Relaxed structures from a DFT study of an adlayer of C6H6 on Mo(321)

They can include metastable forms and reference structures, such as a clean host or a free molecule. Learned potentials proposed many of the starting structures, and made any amorphous part.

A slab (C6H6Mo66), relaxed in rev-vdW-DF2 with the first 30 atoms held:
78
Lattice="9.9571 0 0 -1.9914 11.1768 0 0 0 25" pbc="T T F"
Mo 0 0 6
Mo 7.966 1.863 6
Mo 5.974 3.726 6
Mo 3.983 5.588 6
Mo 1.991 7.451 6
Mo 0 9.314 6
Mo 2.987 0.532 6.841
Mo 0.996 2.395 6.841
Mo 8.961 4.258 6.841
Mo 6.97 6.121 6.841
Mo 4.978 7.983 6.841
Mo 2.987 9.846 6.841
Mo 5.974 1.065 7.683
Mo 3.983 2.927 7.683
Mo 1.991 4.79 7.683
Mo 0 6.653 7.683
Mo 7.966 8.516 7.683
Mo 5.974 10.379 7.683
Mo 8.961 1.597 8.525
Mo 6.97 3.46 8.525
Mo 4.978 5.322 8.525
Mo 2.987 7.185 8.525
Mo 0.996 9.048 8.525
Mo -0.996 10.911 8.525
Mo 3.983 0.266 9.366
Mo 1.991 2.129 9.366
Mo 0 3.992 9.366
Mo 7.966 5.854 9.366
Mo 5.974 7.717 9.366
Mo 3.983 9.58 9.366
Mo 6.989 0.796 10.228
Mo 4.995 2.653 10.22
Mo 3.012 4.518 10.204
Mo 1.012 6.377 10.212
Mo -0.973 8.251 10.217
Mo 6.993 10.115 10.216
Mo 0.031 1.312 11.044
Mo 7.995 3.166 11.04
Mo 6.023 5.027 11.07
Mo 4.021 6.89 11.066
Mo 2.025 8.762 11.065
Mo 0.027 10.639 11.09
Mo 3.027 1.852 11.927
Mo 1.008 3.704 11.87
Mo -0.979 5.58 11.882
Mo 7.013 7.442 11.895
Mo 5.015 9.283 11.899
Mo 3.028 11.156 11.905
Mo 7.99 0.506 12.744
Mo 6.022 2.372 12.783
Mo 4.033 4.245 12.77
Mo 1.999 6.089 12.757
Mo 0.024 7.947 12.773
Mo 7.99 9.856 12.785
Mo 9.038 2.958 13.528
Mo 6.97 4.84 13.462
Mo 4.938 6.673 13.485
Mo 2.949 8.526 13.48
Mo 0.986 10.368 13.484
Mo 0.943 1.073 13.639
Mo 3.983 1.534 14.248
Mo 2.108 3.544 14.245
Mo 7.952 7.155 14.225
Mo 5.934 9.007 14.216
Mo 3.969 10.863 14.217
Mo -0.06 5.288 14.306
C 9.599 1.885 15.641
C -0.466 3.354 15.838
C 0.891 1.179 15.867
H 8.688 1.318 15.851
C 2.098 1.972 16.102
C 0.775 4.08 16.205
H 0.851 0.156 16.251
H 8.573 3.663 16.35
H 2.987 1.421 16.474
C 1.994 3.355 16.456
H 0.674 5.04 16.737
H 2.84 3.864 16.926

A slab (C6H6Mo66), relaxed in rev-vdW-DF2 with the first 30 atoms held:
78
Lattice="9.9571 0 0 -1.9914 11.1768 0 0 0 25" pbc="T T F"
Mo 0 0 6
Mo 7.966 1.863 6
Mo 5.974 3.726 6
Mo 3.983 5.588 6
Mo 1.991 7.451 6
Mo 0 9.314 6
Mo 2.987 0.532 6.841
Mo 0.996 2.395 6.841
Mo 8.961 4.258 6.841
Mo 6.97 6.121 6.841
Mo 4.978 7.983 6.841
Mo 2.987 9.846 6.841
Mo 5.974 1.065 7.683
Mo 3.983 2.927 7.683
Mo 1.991 4.79 7.683
Mo 0 6.653 7.683
Mo 7.966 8.516 7.683
Mo 5.974 10.379 7.683
Mo 8.961 1.597 8.525
Mo 6.97 3.46 8.525
Mo 4.978 5.322 8.525
Mo 2.987 7.185 8.525
Mo 0.996 9.048 8.525
Mo -0.996 10.911 8.525
Mo 3.983 0.266 9.366
Mo 1.991 2.129 9.366
Mo 0 3.992 9.366
Mo 7.966 5.854 9.366
Mo 5.974 7.717 9.366
Mo 3.983 9.58 9.366
Mo 6.988 0.794 10.21
Mo 5.001 2.66 10.211
Mo 3.011 4.525 10.211
Mo 1.021 6.386 10.225
Mo -0.975 8.245 10.224
Mo 6.989 10.103 10.213
Mo 0.036 1.302 11.069
Mo 7.999 3.171 11.065
Mo 6.01 5.046 11.066
Mo 4.021 6.912 11.083
Mo 2.034 8.754 11.062
Mo 0.044 10.613 11.076
Mo 3.03 1.857 11.894
Mo 1.033 3.696 11.892
Mo -0.959 5.56 11.896
Mo 7.015 7.448 11.922
Mo 5.01 9.313 11.875
Mo 3.004 11.153 11.886
Mo 2.006 6.098 12.739
Mo 7.993 0.509 12.757
Mo 5.997 2.372 12.765
Mo 4.007 4.253 12.768
Mo 0.025 7.963 12.772
Mo 7.991 9.835 12.791
Mo 0.961 1.096 13.485
Mo 8.919 2.927 13.488
Mo 6.951 4.802 13.477
Mo 4.998 6.654 13.537
Mo 0.97 10.434 13.453
Mo 2.999 8.529 13.594
Mo 3.967 1.605 14.225
Mo 1.953 3.422 14.214
Mo -0.018 5.274 14.207
Mo 8.008 7.14 14.226
Mo 5.991 9.067 14.288
Mo 3.964 10.972 14.261
C 3.821 7.071 15.617
H 3.501 6.025 15.676
C 2.785 8.064 15.799
C 5.189 7.386 16.002
H 1.766 7.746 16.021
C 3.168 9.422 16.008
C 4.575 9.785 16.233
H 5.827 6.562 16.335
C 5.543 8.713 16.416
H 2.392 10.103 16.369
H 4.775 10.71 16.79
H 6.405 8.87 17.069

A slab (C6H6Mo66), relaxed in rev-vdW-DF2 with the first 30 atoms held:
78
Lattice="9.9571 0 0 -1.9914 11.1768 0 0 0 25" pbc="T T F"
Mo 0 0 6
Mo 7.966 1.863 6
Mo 5.974 3.726 6
Mo 3.983 5.588 6
Mo 1.991 7.451 6
Mo 0 9.314 6
Mo 2.987 0.532 6.841
Mo 0.996 2.395 6.841
Mo 8.961 4.258 6.841
Mo 6.97 6.121 6.841
Mo 4.978 7.983 6.841
Mo 2.987 9.846 6.841
Mo 5.974 1.065 7.683
Mo 3.983 2.927 7.683
Mo 1.991 4.79 7.683
Mo 0 6.653 7.683
Mo 7.966 8.516 7.683
Mo 5.974 10.379 7.683
Mo 8.961 1.597 8.525
Mo 6.97 3.46 8.525
Mo 4.978 5.322 8.525
Mo 2.987 7.185 8.525
Mo 0.996 9.048 8.525
Mo -0.996 10.911 8.525
Mo 3.983 0.266 9.366
Mo 1.991 2.129 9.366
Mo 0 3.992 9.366
Mo 7.966 5.854 9.366
Mo 5.974 7.717 9.366
Mo 3.983 9.58 9.366
Mo 6.982 0.795 10.207
Mo 4.986 2.665 10.223
Mo 1.023 6.377 10.225
Mo -0.961 8.242 10.215
Mo 6.994 10.107 10.2
Mo 3.005 4.522 10.251
Mo 4.007 6.889 11.031
Mo 0.038 1.3 11.059
Mo 7.986 3.173 11.06
Mo 6.013 5.035 11.071
Mo 2.039 8.739 11.084
Mo 0.047 10.611 11.065
Mo 0.999 3.705 11.848
Mo 3.015 1.831 11.919
Mo -0.954 5.577 11.901
Mo 7.025 7.434 11.889
Mo 5.018 9.292 11.896
Mo 3.02 11.153 11.901
Mo 7.992 0.51 12.746
Mo 6.01 2.346 12.765
Mo 4.043 4.208 12.831
Mo 0.031 7.967 12.779
Mo 7.988 9.834 12.758
Mo 2.028 6.09 12.868
Mo 0.969 1.051 13.486
Mo 8.93 2.942 13.465
Mo 6.943 4.765 13.52
Mo 5.006 6.676 13.482
Mo 2.981 8.585 13.518
Mo 0.986 10.375 13.501
Mo 1.902 3.371 14.209
Mo 7.976 7.202 14.217
Mo 5.987 9.063 14.221
Mo 3.96 10.899 14.238
Mo 3.988 1.545 14.256
Mo -0.132 5.296 14.261
C 4.888 4.993 15.084
C 3.084 6.699 15.063
C 2.056 5.622 15.347
C 3.86 3.905 15.369
H 5.888 4.69 15.505
C 4.468 6.359 15.49
H 2.741 7.683 15.497
H 4.337 3.059 15.935
C 2.586 4.377 15.939
H 1.193 6.056 15.914
H 4.904 6.838 16.374
H 2.219 4.002 16.898

A slab (C6H6Mo66), relaxed in rev-vdW-DF2 with the first 30 atoms held:
78
Lattice="9.9571 0 0 -1.9914 11.1768 0 0 0 25" pbc="T T F"
Mo 0 0 6
Mo 7.966 1.863 6
Mo 5.974 3.726 6
Mo 3.983 5.588 6
Mo 1.991 7.451 6
Mo 0 9.314 6
Mo 2.987 0.532 6.841
Mo 0.996 2.395 6.841
Mo 8.961 4.258 6.841
Mo 6.97 6.121 6.841
Mo 4.978 7.983 6.841
Mo 2.987 9.846 6.841
Mo 5.974 1.065 7.683
Mo 3.983 2.927 7.683
Mo 1.991 4.79 7.683
Mo 0 6.653 7.683
Mo 7.966 8.516 7.683
Mo 5.974 10.379 7.683
Mo 8.961 1.597 8.525
Mo 6.97 3.46 8.525
Mo 4.978 5.322 8.525
Mo 2.987 7.185 8.525
Mo 0.996 9.048 8.525
Mo -0.996 10.911 8.525
Mo 3.983 0.266 9.366
Mo 1.991 2.129 9.366
Mo 0 3.992 9.366
Mo 7.966 5.854 9.366
Mo 5.974 7.717 9.366
Mo 3.983 9.58 9.366
Mo 6.989 0.793 10.213
Mo 5.002 2.657 10.215
Mo 3.013 4.523 10.217
Mo 1.022 6.387 10.226
Mo -0.975 8.244 10.219
Mo 6.992 10.104 10.213
Mo 0.043 1.304 11.068
Mo 8 3.166 11.065
Mo 6.015 5.031 11.063
Mo 4.019 6.912 11.084
Mo 2.024 8.758 11.053
Mo 0.039 10.618 11.078
Mo 3.026 1.852 11.9
Mo 1.036 3.704 11.896
Mo -0.967 5.564 11.899
Mo 7.005 7.448 11.923
Mo 5.001 9.317 11.871
Mo 3.002 11.154 11.865
Mo 8.024 0.507 12.766
Mo 6.006 2.337 12.778
Mo 4.014 4.258 12.773
Mo 2.005 6.111 12.756
Mo 0.022 7.971 12.765
Mo 7.998 9.843 12.783
Mo 0.969 1.105 13.489
Mo 8.931 2.933 13.486
Mo 6.943 4.804 13.48
Mo 4.999 6.625 13.493
Mo 0.989 10.424 13.463
Mo 2.999 8.56 13.569
Mo 3.952 1.613 14.225
Mo 1.962 3.44 14.219
Mo -0.032 5.281 14.205
Mo 7.971 7.159 14.226
Mo 5.921 9.07 14.29
Mo 3.937 10.92 14.344
C 4.308 7.611 15.733
H 4.51 6.523 15.816
H 2.14 7.212 15.838
C 2.902 7.989 15.763
C 2.559 9.347 16.018
H 1.505 9.591 16.192
C 5.306 8.498 16.316
C 4.956 9.899 16.424
C 3.554 10.316 16.415
H 6.129 8.084 16.904
H 5.661 10.562 16.93
H 5.241 0.002 17.012

A slab (C6H6Mo66), relaxed in rev-vdW-DF2 with the first 30 atoms held:
78
Lattice="9.9571 0 0 -1.9914 11.1768 0 0 0 25" pbc="T T F"
Mo 0 0 6
Mo 7.966 1.863 6
Mo 5.974 3.726 6
Mo 3.983 5.588 6
Mo 1.991 7.451 6
Mo 0 9.314 6
Mo 2.987 0.532 6.841
Mo 0.996 2.395 6.841
Mo 8.961 4.258 6.841
Mo 6.97 6.121 6.841
Mo 4.978 7.983 6.841
Mo 2.987 9.846 6.841
Mo 5.974 1.065 7.683
Mo 3.983 2.927 7.683
Mo 1.991 4.79 7.683
Mo 0 6.653 7.683
Mo 7.966 8.516 7.683
Mo 5.974 10.379 7.683
Mo 8.961 1.597 8.525
Mo 6.97 3.46 8.525
Mo 4.978 5.322 8.525
Mo 2.987 7.185 8.525
Mo 0.996 9.048 8.525
Mo -0.996 10.911 8.525
Mo 3.983 0.266 9.366
Mo 1.991 2.129 9.366
Mo 0 3.992 9.366
Mo 7.966 5.854 9.366
Mo 5.974 7.717 9.366
Mo 3.983 9.58 9.366
Mo 6.994 0.794 10.215
Mo 5.005 2.66 10.217
Mo 3.013 4.524 10.226
Mo 1.016 6.382 10.219
Mo -0.973 8.242 10.213
Mo 6.989 10.107 10.213
Mo 0.034 1.303 11.065
Mo 8.006 3.168 11.063
Mo 6.011 5.048 11.084
Mo 4.015 6.895 11.053
Mo 2.03 8.755 11.078
Mo 0.042 10.618 11.068
Mo 3.027 1.841 11.896
Mo 1.025 3.701 11.899
Mo -0.961 5.586 11.923
Mo 6.993 7.454 11.871
Mo 4.994 9.292 11.865
Mo 3.026 11.165 11.9
Mo 7.998 0.473 12.778
Mo 6.006 2.395 12.773
Mo 3.997 4.247 12.755
Mo 2.014 6.107 12.765
Mo 0.033 7.98 12.783
Mo 8.023 9.821 12.767
Mo 0.966 1.07 13.486
Mo 8.936 2.941 13.48
Mo 6.992 4.761 13.493
Mo 2.981 8.561 13.463
Mo 0.969 10.418 13.489
Mo 4.992 6.696 13.569
Mo 3.954 1.577 14.219
Mo 1.961 3.418 14.205
Mo 0.006 5.296 14.226
Mo 3.952 10.925 14.225
Mo 7.914 7.206 14.291
Mo 5.928 9.055 14.345
C 6.307 5.745 15.731
H 6.511 4.656 15.814
H 4.14 5.34 15.836
C 4.9 6.12 15.761
C 4.554 7.476 16.019
H 3.5 7.717 16.193
C 7.303 6.632 16.317
C 6.95 8.033 16.426
C 5.547 8.446 16.416
H 8.126 6.22 16.905
H 7.653 8.697 16.934
H 5.241 9.308 17.015

A slab (C12H12Mo66), relaxed in rev-vdW-DF2 with the first 30 atoms held:
90
Lattice="9.9571 0 0 -1.9914 11.1768 0 0 0 25" pbc="T T F"
Mo 0 0 6
Mo 7.966 1.863 6
Mo 5.974 3.726 6
Mo 3.983 5.588 6
Mo 1.991 7.451 6
Mo 0 9.314 6
Mo 2.987 0.532 6.841
Mo 0.996 2.395 6.841
Mo 8.961 4.258 6.841
Mo 6.97 6.121 6.841
Mo 4.978 7.983 6.841
Mo 2.987 9.846 6.841
Mo 5.974 1.065 7.683
Mo 3.983 2.927 7.683
Mo 1.991 4.79 7.683
Mo 0 6.653 7.683
Mo 7.966 8.516 7.683
Mo 5.974 10.379 7.683
Mo 8.961 1.597 8.525
Mo 6.97 3.46 8.525
Mo 4.978 5.322 8.525
Mo 2.987 7.185 8.525
Mo 0.996 9.048 8.525
Mo -0.996 10.911 8.525
Mo 3.983 0.266 9.366
Mo 1.991 2.129 9.366
Mo 0 3.992 9.366
Mo 7.966 5.854 9.366
Mo 5.974 7.717 9.366
Mo 3.983 9.58 9.366
Mo 6.985 0.795 10.223
Mo 4.995 2.663 10.219
Mo 3.014 4.529 10.205
Mo 1.011 6.384 10.222
Mo -0.979 8.251 10.219
Mo 6.997 10.117 10.205
Mo 0.029 1.31 11.045
Mo 7.991 3.177 11.031
Mo 4.012 6.898 11.045
Mo 2.017 8.765 11.031
Mo 6.013 5.045 11.087
Mo 0.039 10.633 11.087
Mo 3.031 1.86 11.919
Mo 1.005 3.697 11.864
Mo -0.977 5.581 11.876
Mo 7.013 7.448 11.919
Mo 4.988 9.285 11.864
Mo 3.007 11.169 11.877
Mo 7.973 0.492 12.725
Mo 1.999 6.081 12.724
Mo 6.02 2.35 12.787
Mo 4.035 4.269 12.779
Mo 0.047 7.938 12.787
Mo 8.018 9.857 12.778
Mo 9.029 2.944 13.535
Mo 6.992 4.796 13.454
Mo 3.056 8.532 13.535
Mo 1.016 10.386 13.454
Mo 0.941 1.066 13.645
Mo 4.925 6.656 13.647
Mo 2.101 3.54 14.237
Mo 6.085 9.13 14.237
Mo 3.982 1.523 14.253
Mo -0.058 5.249 14.308
Mo 7.965 7.111 14.252
Mo 3.924 10.837 14.309
C 9.608 1.882 15.646
C 3.635 7.47 15.645
H 8.694 1.317 15.85
H 2.722 6.904 15.85
C 0.9 1.176 15.869
C -0.452 3.352 15.851
C 4.883 6.763 15.869
C 3.531 8.942 15.852
C 2.113 1.967 16.089
C 6.097 7.555 16.084
H 0.865 0.15 16.248
C 0.79 4.075 16.218
H 4.848 5.739 16.249
C 4.775 9.664 16.218
H 8.588 3.661 16.366
H 6.987 7 16.45
C 6 8.939 16.449
H 2.616 9.248 16.37
H 3.004 1.412 16.454
C 2.015 3.351 16.451
H 0.686 5.03 16.76
H 4.671 10.618 16.761
H 2.86 3.852 16.929
H 6.845 9.438 16.929

A slab (C12H12Mo66), relaxed in rev-vdW-DF2 with the first 30 atoms held:
90
Lattice="9.9571 0 0 -1.9914 11.1768 0 0 0 25" pbc="T T F"
Mo 0 0 6
Mo 7.966 1.863 6
Mo 5.974 3.726 6
Mo 3.983 5.588 6
Mo 1.991 7.451 6
Mo 0 9.314 6
Mo 2.987 0.532 6.841
Mo 0.996 2.395 6.841
Mo 8.961 4.258 6.841
Mo 6.97 6.121 6.841
Mo 4.978 7.983 6.841
Mo 2.987 9.846 6.841
Mo 5.974 1.065 7.683
Mo 3.983 2.927 7.683
Mo 1.991 4.79 7.683
Mo 0 6.653 7.683
Mo 7.966 8.516 7.683
Mo 5.974 10.379 7.683
Mo 8.961 1.597 8.525
Mo 6.97 3.46 8.525
Mo 4.978 5.322 8.525
Mo 2.987 7.185 8.525
Mo 0.996 9.048 8.525
Mo -0.996 10.911 8.525
Mo 3.983 0.266 9.366
Mo 1.991 2.129 9.366
Mo 0 3.992 9.366
Mo 7.966 5.854 9.366
Mo 5.974 7.717 9.366
Mo 3.983 9.58 9.366
Mo 6.986 0.802 10.22
Mo 4.995 2.661 10.215
Mo 3.013 4.528 10.198
Mo 1.018 6.386 10.221
Mo -0.975 8.257 10.222
Mo 6.99 10.116 10.214
Mo 0.028 1.309 11.047
Mo 7.99 3.174 11.032
Mo 6.02 5.042 11.066
Mo 4.021 6.909 11.081
Mo 2.031 8.766 11.053
Mo 0.033 10.634 11.093
Mo 3.027 1.865 11.914
Mo 1.004 3.699 11.859
Mo -0.981 5.579 11.867
Mo 7.018 7.458 11.912
Mo 5.006 9.307 11.867
Mo 3.005 11.156 11.882
Mo 7.988 0.5 12.732
Mo 1.986 6.086 12.72
Mo 6.017 2.364 12.775
Mo 4.025 4.254 12.762
Mo 0.026 7.945 12.774
Mo 7.993 9.857 12.8
Mo 0.987 10.398 13.446
Mo 9.028 2.943 13.535
Mo 6.978 4.824 13.455
Mo 4.999 6.653 13.537
Mo 0.938 1.087 13.646
Mo 2.994 8.516 13.591
Mo 3.983 1.568 14.245
Mo 2.09 3.535 14.241
Mo 8.008 7.126 14.234
Mo -0.066 5.26 14.3
Mo 5.986 9.067 14.283
Mo 3.965 10.935 14.261
C 3.846 7.054 15.632
C 9.602 1.889 15.652
H 3.533 6.006 15.671
C -0.468 3.36 15.847
C 2.808 8.045 15.805
C 0.895 1.189 15.878
H 8.692 1.319 15.855
C 5.216 7.372 16.001
H 1.786 7.728 16.014
C 3.191 9.404 16.014
C 2.104 1.984 16.103
C 0.772 4.09 16.213
C 4.598 9.771 16.241
H 0.861 0.161 16.251
H 5.86 6.549 16.326
H 8.571 3.666 16.362
C 5.574 8.701 16.414
H 2.414 10.083 16.378
H 2.996 1.439 16.473
C 1.998 3.371 16.457
H 0.663 5.047 16.751
H 4.788 10.688 16.814
H 2.838 3.873 16.943
H 6.431 8.853 17.072

A slab (C12H12Mo66), relaxed in rev-vdW-DF2 with the first 30 atoms held:
90
Lattice="9.9571 0 0 -1.9914 11.1768 0 0 0 25" pbc="T T F"
Mo 0 0 6
Mo 7.966 1.863 6
Mo 5.974 3.726 6
Mo 3.983 5.588 6
Mo 1.991 7.451 6
Mo 0 9.314 6
Mo 2.987 0.532 6.841
Mo 0.996 2.395 6.841
Mo 8.961 4.258 6.841
Mo 6.97 6.121 6.841
Mo 4.978 7.983 6.841
Mo 2.987 9.846 6.841
Mo 5.974 1.065 7.683
Mo 3.983 2.927 7.683
Mo 1.991 4.79 7.683
Mo 0 6.653 7.683
Mo 7.966 8.516 7.683
Mo 5.974 10.379 7.683
Mo 8.961 1.597 8.525
Mo 6.97 3.46 8.525
Mo 4.978 5.322 8.525
Mo 2.987 7.185 8.525
Mo 0.996 9.048 8.525
Mo -0.996 10.911 8.525
Mo 3.983 0.266 9.366
Mo 1.991 2.129 9.366
Mo 0 3.992 9.366
Mo 7.966 5.854 9.366
Mo 5.974 7.717 9.366
Mo 3.983 9.58 9.366
Mo 6.984 0.801 10.222
Mo 4.996 2.659 10.217
Mo 3.013 4.527 10.204
Mo 1.017 6.388 10.222
Mo -0.976 8.254 10.217
Mo 6.994 10.116 10.209
Mo 0.029 1.311 11.042
Mo 7.991 3.169 11.035
Mo 2.02 8.772 11.046
Mo 6.023 5.028 11.061
Mo 4.019 6.91 11.081
Mo 0.027 10.641 11.095
Mo 3.022 1.863 11.918
Mo 1.007 3.704 11.862
Mo -0.989 5.581 11.869
Mo 7.008 7.459 11.911
Mo 4.999 9.313 11.867
Mo 3.004 11.16 11.865
Mo 8.015 0.494 12.729
Mo 1.987 6.101 12.734
Mo 6.021 2.33 12.789
Mo 4.029 4.259 12.768
Mo 0.022 7.958 12.766
Mo 7.998 9.868 12.797
Mo 9.036 2.947 13.533
Mo 6.966 4.825 13.459
Mo 4.999 6.626 13.484
Mo 1.005 10.396 13.463
Mo 2.993 8.552 13.575
Mo 0.943 1.086 13.654
Mo 3.965 1.577 14.237
Mo 2.085 3.558 14.249
Mo 7.976 7.14 14.229
Mo -0.077 5.27 14.295
Mo 5.914 9.067 14.291
Mo 3.935 10.885 14.359
C 9.591 1.891 15.64
C 4.328 7.589 15.724
H 8.682 1.319 15.843
C -0.484 3.361 15.845
H 4.534 6.5 15.8
H 2.157 7.182 15.824
C 2.919 7.962 15.759
C 0.887 1.19 15.876
C 2.573 9.316 16.031
C 2.091 1.993 16.105
C 0.751 4.093 16.218
H 1.518 9.552 16.21
H 0.848 0.171 16.272
C 5.324 8.472 16.317
H 8.552 3.663 16.357
C 4.973 9.874 16.433
C 3.565 10.288 16.43
H 2.984 1.453 16.48
C 1.979 3.379 16.461
H 0.638 5.047 16.759
H 2.819 3.888 16.939
H 6.149 8.055 16.9
H 5.669 10.524 16.97
H 3.263 11.138 17.049

A slab (C12H12Mo66), relaxed in rev-vdW-DF2 with the first 30 atoms held:
90
Lattice="9.9571 0 0 -1.9914 11.1768 0 0 0 25" pbc="T T F"
Mo 0 0 6
Mo 7.966 1.863 6
Mo 5.974 3.726 6
Mo 3.983 5.588 6
Mo 1.991 7.451 6
Mo 0 9.314 6
Mo 2.987 0.532 6.841
Mo 0.996 2.395 6.841
Mo 8.961 4.258 6.841
Mo 6.97 6.121 6.841
Mo 4.978 7.983 6.841
Mo 2.987 9.846 6.841
Mo 5.974 1.065 7.683
Mo 3.983 2.927 7.683
Mo 1.991 4.79 7.683
Mo 0 6.653 7.683
Mo 7.966 8.516 7.683
Mo 5.974 10.379 7.683
Mo 8.961 1.597 8.525
Mo 6.97 3.46 8.525
Mo 4.978 5.322 8.525
Mo 2.987 7.185 8.525
Mo 0.996 9.048 8.525
Mo -0.996 10.911 8.525
Mo 3.983 0.266 9.366
Mo 1.991 2.129 9.366
Mo 0 3.992 9.366
Mo 7.966 5.854 9.366
Mo 5.974 7.717 9.366
Mo 3.983 9.58 9.366
Mo 6.991 0.803 10.22
Mo 4.999 2.665 10.218
Mo 3.006 4.524 10.206
Mo 1.017 6.392 10.22
Mo -0.975 8.253 10.218
Mo 6.988 10.113 10.206
Mo 0.035 1.321 11.082
Mo 8.004 3.175 11.052
Mo 6.015 5.043 11.07
Mo 4.018 6.909 11.082
Mo 2.029 8.763 11.052
Mo 0.041 10.631 11.07
Mo 3.033 1.874 11.91
Mo 1.022 3.719 11.862
Mo -0.982 5.563 11.873
Mo 7.016 7.463 11.91
Mo 5.005 9.307 11.862
Mo 3.001 11.151 11.873
Mo 7.978 0.505 12.725
Mo 2.004 6.094 12.725
Mo 5.997 2.37 12.764
Mo 4.003 4.26 12.783
Mo 0.022 7.958 12.764
Mo 7.986 9.849 12.782
Mo 6.954 4.833 13.444
Mo 0.979 10.422 13.444
Mo 1.011 1.076 13.542
Mo 4.994 6.665 13.542
Mo 8.961 2.922 13.598
Mo 2.987 8.51 13.598
Mo 4.029 1.58 14.234
Mo 8.012 7.169 14.234
Mo 2 3.474 14.279
Mo -0.03 5.355 14.251
Mo 5.983 9.062 14.279
Mo 3.953 10.943 14.251
C -0.141 1.473 15.637
C 3.842 7.062 15.637
H 9.508 0.423 15.682
H 3.534 6.012 15.682
C 8.778 2.462 15.812
C 2.803 8.05 15.812
C 1.229 1.796 16.003
H 7.756 2.146 16.026
C 9.156 3.824 16.01
C 5.212 7.385 16.004
H 1.781 7.735 16.026
C 3.181 9.413 16.01
C 0.607 4.195 16.232
C 4.589 9.784 16.233
H 1.874 0.977 16.334
H 5.857 6.566 16.334
C 1.582 3.128 16.413
H 8.379 4.503 16.372
C 5.564 8.717 16.414
H 2.404 10.091 16.372
H 0.797 5.116 16.799
H 4.779 10.705 16.799
H 2.44 3.284 17.071
H 6.422 8.873 17.072

A slab (C18H18Mo66), relaxed in rev-vdW-DF2 with the first 30 atoms held:
102
Lattice="9.9571 0 0 -1.9914 11.1768 0 0 0 25" pbc="T T F"
Mo 0 0 6
Mo 7.966 1.863 6
Mo 5.974 3.726 6
Mo 3.983 5.588 6
Mo 1.991 7.451 6
Mo 0 9.314 6
Mo 2.987 0.532 6.841
Mo 0.996 2.395 6.841
Mo 8.961 4.258 6.841
Mo 6.97 6.121 6.841
Mo 4.978 7.983 6.841
Mo 2.987 9.846 6.841
Mo 5.974 1.065 7.683
Mo 3.983 2.927 7.683
Mo 1.991 4.79 7.683
Mo 0 6.653 7.683
Mo 7.966 8.516 7.683
Mo 5.974 10.379 7.683
Mo 8.961 1.597 8.525
Mo 6.97 3.46 8.525
Mo 4.978 5.322 8.525
Mo 2.987 7.185 8.525
Mo 0.996 9.048 8.525
Mo -0.996 10.911 8.525
Mo 3.983 0.266 9.366
Mo 1.991 2.129 9.366
Mo 0 3.992 9.366
Mo 7.966 5.854 9.366
Mo 5.974 7.717 9.366
Mo 3.983 9.58 9.366
Mo 6.991 0.807 10.22
Mo 4.997 2.672 10.222
Mo 3.008 4.526 10.22
Mo 1.019 6.388 10.216
Mo -0.972 8.248 10.211
Mo 6.989 10.12 10.216
Mo 4.018 6.897 11.045
Mo 0.033 10.628 11.039
Mo 0.029 1.318 11.061
Mo 7.997 3.171 11.065
Mo 5.999 5.048 11.084
Mo 2.021 8.779 11.066
Mo 4.997 0.028 11.876
Mo 2.995 1.863 11.876
Mo 1.002 3.733 11.86
Mo -0.981 5.58 11.892
Mo 6.974 7.465 11.863
Mo 4.979 9.313 11.86
Mo 2.016 6.118 12.736
Mo -0.002 7.934 12.73
Mo 8.003 9.828 12.715
Mo 7.992 0.487 12.783
Mo 6.039 2.388 12.791
Mo 4.017 4.201 12.782
Mo 2.975 8.51 13.438
Mo 1.009 1.082 13.453
Mo 8.983 2.939 13.493
Mo 7.027 4.813 13.49
Mo 0.991 10.39 13.543
Mo 4.981 6.724 13.585
Mo 1.99 3.459 14.346
Mo 7.919 7.194 14.287
Mo 5.919 9.069 14.317
Mo 3.893 10.914 14.3
Mo 3.937 1.584 14.356
Mo 0.003 5.242 14.376
H 2.055 8.253 15.626
C 1.951 9.353 15.597
H -0.244 9.1 15.659
C 0.585 9.809 15.652
C 5.136 6.196 15.824
C 2.349 0.021 15.869
H 9.045 2.65 15.947
H 4.429 5.372 15.927
C 6.553 5.875 15.871
H 1.301 0.324 15.997
C -0.119 3.421 16.001
H 6.785 4.807 16.013
C 1.794 5.265 16.141
H 2.563 6.029 16.073
C 4.734 7.529 16.116
C 3.011 10.161 16.2
C 7.091 8.248 16.323
C 4.752 0.384 16.412
C 3.398 0.902 16.355
C 1.195 2.948 16.449
C 7.483 6.859 16.378
H 3.693 7.699 16.378
C 5.675 8.57 16.423
C -0.522 4.707 16.53
C 2.195 3.929 16.556
C 0.468 5.701 16.562
H 7.779 8.97 16.773
H 1.268 1.972 16.916
H 3.712 9.675 16.869
H 5.463 0.94 17.029
H 3.156 1.717 17.033
H 3.172 3.751 17.009
H 8.444 4.813 16.954
H 8.318 6.603 17.017
H 0.324 6.7 16.977
H 5.393 9.417 17.047
